Relaxed structures: CdSnPbCl6

In CdSnPbCl6, every Cd atom was replaced by Ca or Zn. Each began in the structure of CdSnPbCl6, and the atoms and the lattice relaxed within its symmetry.

CdSnPbCl6 (P312), relaxed in r2SCAN (GPAW):
{"group": "P312", "cell": {"a": 7.02, "c": 6.019}, "sites": [["Cd", "1a", 0, 0, 0], ["Cl", "6l", 0.3217, 0.0055, 0.7633], ["Pb", "1d", "1/3", "2/3", 0.5], ["Sn", "1f", "2/3", "1/3", 0.5]]}

ZnSnPbCl6 (P312), unstable to distortion according to a learned potential, relaxed in r2SCAN (GPAW):
{"group": "P312", "cell": {"a": 6.84, "c": 5.911}, "sites": [["Cl", "6l", 0.3074, 0.0054, 0.7706], ["Pb", "1d", "1/3", "2/3", 0.5], ["Sn", "1f", "2/3", "1/3", 0.5], ["Zn", "1a", 0, 0, 0]]}

ZnSnPbCl6 (P312), held on the lattice of CdSnPbCl6, relaxed in PBEsol (VASP):
{"group": "P312", "cell": {"a": 6.97, "c": 5.97}, "sites": [["Cl", "6l", 0.3053, 0.0055, 0.766], ["Pb", "1d", "1/3", "2/3", 0.5], ["Sn", "1f", "2/3", "1/3", 0.5], ["Zn", "1a", 0, 0, 0]]}
